Relaxed crystal structures

InV3O8 (P1), relaxed in r2SCAN+U:
{"group": "P1", "cell": {"a": 3.83, "b": 6.372, "c": 6.669, "alpha": 73.95, "beta": 89.73, "gamma": 72.76}, "sites": [["In", "1a", 0, 0, 0], ["V", "1a", 0.6109, 0.7723, 0.4014], ["V", "1a", 0.6499, 0.596, 0.9682], ["V", "1a", 0.9169, 0.167, 0.4214], ["O", "1a", 0.0674, 0.8628, 0.3628], ["O", "1a", 0.1934, 0.6276, 0.997], ["O", "1a", 0.4476, 0.1055, 0.3828], ["O", "1a", 0.565, 0.8722, 0.0656], ["O", "1a", 0.6637, 0.6689, 0.7095], ["O", "1a", 0.7458, 0.5009, 0.3748], ["O", "1a", 0.8506, 0.304, 0.0768], ["O", "1a", 0.9428, 0.1143, 0.6791]]}

Tl2VO3 (Pm), relaxed in r2SCAN+U:
{"group": "Pm", "cell": {"a": 7.744, "b": 3.903, "c": 7.799, "beta": 99.28}, "sites": [["Tl", "1a", 0, 0, 0], ["Tl", "1a", 0.1997, 0, 0.6081], ["Tl", "1b", 0.3752, 0.5, 0.2498], ["Tl", "1b", 0.5798, 0.5, 0.8526], ["V", "1a", 0.6978, 0, 0.5303], ["V", "1b", 0.891, 0.5, 0.3389], ["O", "1a", 0.476, 0, 0.4481], ["O", "1a", 0.7557, 0, 0.7633], ["O", "1a", 0.8746, 0, 0.3855], ["O", "1b", 0.1257, 0.5, 0.4128], ["O", "1b", 0.7311, 0.5, 0.5025], ["O", "1b", 0.8255, 0.5, 0.1176]]}

Tl2VO3 (P21/m), relaxed in r2SCAN+U:
{"group": "P2_1/m", "cell": {"a": 7.763, "b": 3.885, "c": 7.794, "beta": 99.63}, "sites": [["Tl", "2e", 0.0887, 0.25, 0.3257], ["Tl", "2e", 0.2827, 0.25, 0.926], ["V", "2e", 0.5947, 0.25, 0.4015], ["O", "2e", 0.4224, 0.25, 0.5515], ["O", "2e", 0.5342, 0.25, 0.1777], ["O", "2e", 0.8266, 0.25, 0.4813]]}

Cs2SrVO4 (P21/m), relaxed in r2SCAN+U:
{"group": "P2_1/m", "cell": {"a": 6.439, "b": 6.391, "c": 8.317, "beta": 85.74}, "sites": [["V", "2e", 0.183, 0.25, 0.2549], ["O", "2e", 0.2104, 0.25, 0.4596], ["O", "2e", 0.9272, 0.25, 0.1878], ["O", "4f", 0.3319, 0.0285, 0.1582], ["Sr", "2e", 0.6214, 0.25, 0.0374], ["Cs", "2e", 0.6848, 0.25, 0.5274], ["Cs", "2e", 0.1216, 0.25, 0.8109]]}

RbTlVO3 (P21/m), relaxed in r2SCAN+U:
{"group": "P2_1/m", "cell": {"a": 8.005, "b": 3.873, "c": 7.99, "beta": 101.91}, "sites": [["Tl", "2e", 0.1007, 0.25, 0.3445], ["Rb", "2e", 0.2676, 0.25, 0.9043], ["V", "2e", 0.5896, 0.25, 0.4026], ["O", "2e", 0.4142, 0.25, 0.5368], ["O", "2e", 0.5224, 0.25, 0.1914], ["O", "2e", 0.8272, 0.25, 0.4671]]}

Tl2Pb2VO5 (P21/m), relaxed in r2SCAN+U:
{"group": "P2_1/m", "cell": {"a": 11.987, "b": 3.798, "c": 11.774, "beta": 91.75}, "sites": [["V", "2e", 0.0727, 0.25, 0.935], ["O", "2e", 0.9442, 0.25, 0.0303], ["O", "2e", 0.0574, 0.25, 0.7881], ["O", "2e", 0.2161, 0.25, -0.0127], ["O", "2e", 0.4138, 0.75, 0.0122], ["O", "2e", 0.0352, 0.75, 0.5852], ["Tl", "2e", 0.2477, 0.75, 0.1228], ["Tl", "2e", 0.1865, 0.75, 0.7226], ["Pb", "2e", 0.4072, 0.25, 0.9045], ["Pb", "2e", 0.9312, 0.25, 0.611]]}

Tl2PbVO4 (P21/m), relaxed in r2SCAN+U:
{"group": "P2_1/m", "cell": {"a": 11.873, "b": 3.846, "c": 7.797, "beta": 101.94}, "sites": [["V", "2e", 0.0634, 0.25, 0.9048], ["O", "2e", 0.9474, 0.25, 0.0444], ["O", "2e", 0.0233, 0.25, 0.6791], ["O", "2e", 0.2174, 0.25, 0.9907], ["O", "2e", 0.4164, 0.75, 0.0168], ["Tl", "2e", 0.2727, 0.75, 0.1945], ["Tl", "2e", 0.1437, 0.75, 0.5773], ["Pb", "2e", 0.3893, 0.25, 0.8541]]}

Tl2PbVO4 (P21/m), relaxed in r2SCAN+U:
{"group": "P2_1/m", "cell": {"a": 7.755, "b": 3.848, "c": 11.657, "beta": 89.41}, "sites": [["V", "2e", 0.1108, 0.25, 0.9329], ["O", "2e", 0.9164, 0.25, 0.0367], ["O", "2e", 0.089, 0.25, 0.7841], ["O", "2e", 0.3275, 0.25, 0.9845], ["O", "2e", 0.0498, 0.75, 0.5837], ["Tl", "2e", 0.38, 0.75, 0.1151], ["Tl", "2e", 0.2864, 0.75, 0.715], ["Pb", "2e", 0.8929, 0.25, 0.6138]]}

Tl2VO3 (Pnma), relaxed in r2SCAN+U:
{"group": "Pnma", "cell": {"a": 12.321, "b": 3.836, "c": 9.84}, "sites": [["V", "4c", 0.0943, 0.25, 0.0215], ["O", "4c", 0.9384, 0.25, 1.0068], ["O", "4c", 0.1475, 0.25, 0.1815], ["O", "4c", 0.1893, 0.25, 0.8775], ["Tl", "4c", 0.1149, 0.75, 0.3556], ["Tl", "4c", 0.1403, 0.75, 0.7292]]}

Tl2VO3 (Pnma), relaxed in r2SCAN+U:
{"group": "Pnma", "cell": {"a": 12.498, "b": 3.781, "c": 9.646}, "sites": [["V", "4c", 0.0931, 0.25, 0.0288], ["O", "4c", 0.9492, 0.25, 0.9533], ["O", "4c", 0.1472, 0.25, 0.2082], ["O", "4c", 0.1915, 0.25, 0.9083], ["Tl", "4c", 0.0871, 0.75, 0.3489], ["Tl", "4c", 0.1642, 0.75, 0.7229]]}

Tl2PbVO4 (P21/m), relaxed in r2SCAN+U:
{"group": "P2_1/m", "cell": {"a": 9.943, "b": 3.996, "c": 9.319, "beta": 108.13}, "sites": [["V", "2e", 0.8085, 0.25, 0.1979], ["O", "2e", 0.9178, 0.25, 0.0857], ["O", "2e", 0.9097, 0.25, 0.4137], ["O", "2e", 0.6216, 0.25, 0.1037], ["O", "2e", 0.7998, 0.75, 0.2356], ["Pb", "2e", 0.8442, 0.75, 0.4925], ["Tl", "2e", 0.5083, 0.75, 0.1767], ["Tl", "2e", 0.8244, 0.75, 0.9082]]}

Tl2PbVO4 (Pnma), relaxed in r2SCAN+U:
{"group": "Pnma", "cell": {"a": 12.84, "b": 3.686, "c": 14.022}, "sites": [["V", "4c", 0.0429, 0.25, 0.077], ["O", "4c", 0.9494, 0.25, 0.9675], ["O", "4c", 0.187, 0.25, 0.0977], ["O", "4c", 0.981, 0.25, 0.1833], ["O", "4c", 0.356, 0.75, 0.1724], ["Tl", "4c", 0.2735, 0.75, 0.0096], ["Tl", "4c", 1.0345, 0.75, 0.3051], ["Pb", "4c", 0.2793, 0.25, 0.2375]]}
